Relaxed crystal structures

Mg2ZnBeTe4 (I-4), relaxed in HSE06:
{"group": "I-4", "cell": {"a": 6.221, "c": 12.148}, "sites": [["Zn", "2a", 0, 0, 0], ["Be", "2c", 0, 0.5, 0.25], ["Mg", "2b", 0, 0, 0.5], ["Mg", "2d", 0, 0.5, 0.75], ["Te", "8g", 0.2811, 0.2352, 0.6312]]}

ZnGa2TiN4 (Pmn21), relaxed in HSE06:
{"group": "Pmn2_1", "cell": {"a": 6.42, "b": 5.61, "c": 5.195}, "sites": [["Ga", "4b", 0.2512, 0.3362, 0], ["Zn", "2a", 0, 0.8367, -0.001], ["Ti", "2a", 0, 0.1683, 0.4993], ["N", "4b", 0.2384, 0.3368, 0.376], ["N", "2a", 0, 0.8389, 0.3955], ["N", "2a", 0, 0.1844, 0.8671]]}

ZnIn2TiN4 (Pmn21), relaxed in HSE06:
{"group": "Pmn2_1", "cell": {"a": 6.818, "b": 5.86, "c": 5.467}, "sites": [["In", "4b", 0.2509, 0.3255, 0], ["Zn", "2a", 0, 0.8378, -0.0006], ["Ti", "2a", 0, 0.1674, 0.5006], ["N", "4b", 0.2376, 0.3203, 0.3955], ["N", "2a", 0, 0.8625, 0.3761], ["N", "2a", 0, 0.1603, 0.8487]]}

Zn3Ga4Ge3N10 (P21), relaxed in HSE06:
{"group": "P2_1", "cell": {"a": 6.403, "b": 5.185, "c": 13.799, "beta": 97.52}, "sites": [["Zn", "2a", 0.2619, 0.4991, 0.0658], ["Ge", "2a", 0.7579, 0.5004, 0.0691], ["Ge", "2a", 0.5291, 0.0005, 0.1308], ["Zn", "2a", 0.0293, -0.0012, 0.1334], ["Zn", "2a", 0.56, 0.5, 0.2658], ["Ge", "2a", 0.0574, 0.5014, 0.2675], ["Ga", "2a", 0.327, 0, 0.3331], ["Ga", "2a", 0.8282, 0.0006, 0.3311], ["Ga", "2a", 0.3631, 0.5013, 0.4658], ["Ga", "2a", 0.8682, 0.5022, 0.4676], ["N", "2a", 0.2723, 0.8942, 0.0614], ["N", "2a", 0.7477, 0.8583, 0.073], ["N", "2a", 0.543, 0.3581, 0.1287], ["N", "2a", 0.0155, 0.3938, 0.1366], ["N", "2a", 0.5552, 0.8953, 0.2612], ["N", "2a", 0.0626, 0.8599, 0.2722], ["N", "2a", 0.3119, 0.3763, 0.3311], ["N", "2a", 0.8437, 0.3765, 0.3341], ["N", "2a", 0.3682, 0.8786, 0.4685], ["N", "2a", 0.8627, 0.8789, 0.465]]}

CdZn2Ga4Ge3N10 (P21), relaxed in HSE06:
{"group": "P2_1", "cell": {"a": 6.477, "b": 5.232, "c": 13.935, "beta": 98.2}, "sites": [["Cd", "2a", 0.2502, 0.5012, 0.0643], ["Ge", "2a", 0.753, 0.5018, 0.0737], ["Ge", "2a", 0.5257, 0.0026, 0.1349], ["Zn", "2a", 0.0255, -0.0006, 0.1381], ["Zn", "2a", 0.5568, 0.5005, 0.2692], ["Ge", "2a", 0.0513, 0.5006, 0.272], ["Ga", "2a", 0.3233, -0.0001, 0.335], ["Ga", "2a", 0.8243, 0.0003, 0.3326], ["Ga", "2a", 0.3626, 0.501, 0.4665], ["Ga", "2a", 0.8677, 0.502, 0.4691], ["N", "2a", 0.2674, 0.9254, 0.0597], ["N", "2a", 0.7434, 0.8527, 0.0841], ["N", "2a", 0.551, 0.3532, 0.1344], ["N", "2a", 0.0004, 0.3868, 0.1441], ["N", "2a", 0.5483, 0.895, 0.2642], ["N", "2a", 0.0589, 0.8577, 0.2757], ["N", "2a", 0.3079, 0.3753, 0.3325], ["N", "2a", 0.8406, 0.3749, 0.3373], ["N", "2a", 0.368, 0.8774, 0.4693], ["N", "2a", 0.8616, 0.8777, 0.4656]]}

ZnGa2HfN4 (Pmn21), relaxed in HSE06:
{"group": "Pmn2_1", "cell": {"a": 6.526, "b": 5.786, "c": 5.264}, "sites": [["Ga", "4b", 0.251, 0.3411, 0], ["Zn", "2a", 0, 0.8269, -0.0005], ["Hf", "2a", 0, 0.1634, 0.4968], ["N", "4b", 0.2484, 0.3443, 0.3711], ["N", "2a", 0, 0.8207, 0.3909], ["N", "2a", 0, 0.1785, 0.8885]]}

Zn3Ga4Ge3N10 (P1), relaxed in HSE06:
{"group": "P1", "cell": {"a": 6.405, "b": 5.183, "c": 13.779, "alpha": 90, "beta": 96.68, "gamma": 90}, "sites": [["Zn", "1a", 0.2667, 0.5, 0.0667], ["Ge", "1a", 0.7693, 0.5013, 0.0689], ["Ge", "1a", 0.5352, 0.001, 0.1311], ["Zn", "1a", 0.0333, 0, 0.1331], ["Zn", "1a", 0.5595, 0.5015, 0.2645], ["Ge", "1a", 0.0575, 0.5036, 0.2691], ["Ga", "1a", 0.3245, 0.0026, 0.332], ["Ga", "1a", 0.8264, 0.0028, 0.333], ["Ga", "1a", 0.3575, 0.5044, 0.467], ["Ga", "1a", 0.8611, 0.5038, 0.4675], ["Zn", "1a", 0.7335, 0, 0.934], ["Ge", "1a", 0.2349, 0.0013, 0.932], ["Zn", "1a", 0.4675, 0.5, 0.868], ["Ge", "1a", 0.9692, 0.501, 0.8697], ["Ge", "1a", 0.4235, 0.0037, 0.7319], ["Zn", "1a", 0.9282, 0.0015, 0.7363], ["Ga", "1a", 0.6583, 0.5024, 0.6677], ["Ga", "1a", 0.1616, 0.503, 0.6692], ["Ga", "1a", 0.6247, 0.0037, 0.5347], ["Ga", "1a", 0.1276, 0.0045, 0.5327], ["N", "1a", 0.2828, 0.8943, 0.062], ["N", "1a", 0.7527, 0.8589, 0.0723], ["N", "1a", 0.5478, 0.3591, 0.1255], ["N", "1a", 0.0209, 0.3947, 0.1396], ["N", "1a", 0.5567, 0.8978, 0.2616], ["N", "1a", 0.0607, 0.8624, 0.2726], ["N", "1a", 0.3109, 0.3792, 0.3319], ["N", "1a", 0.84, 0.3789, 0.3344], ["N", "1a", 0.3616, 0.8813, 0.4658], ["N", "1a", 0.8577, 0.8811, 0.4686], ["N", "1a", 0.7522, 0.3941, 0.9391], ["N", "1a", 0.2165, 0.3589, 0.9284], ["N", "1a", 0.4511, 0.8946, 0.8614], ["N", "1a", 0.9852, 0.859, 0.8753], ["N", "1a", 0.4266, 0.3624, 0.7287], ["N", "1a", 0.9256, 0.3979, 0.7391], ["N", "1a", 0.6458, 0.879, 0.6694], ["N", "1a", 0.1735, 0.8792, 0.6662], ["N", "1a", 0.6267, 0.381, 0.5324], ["N", "1a", 0.1253, 0.3814, 0.5352]]}
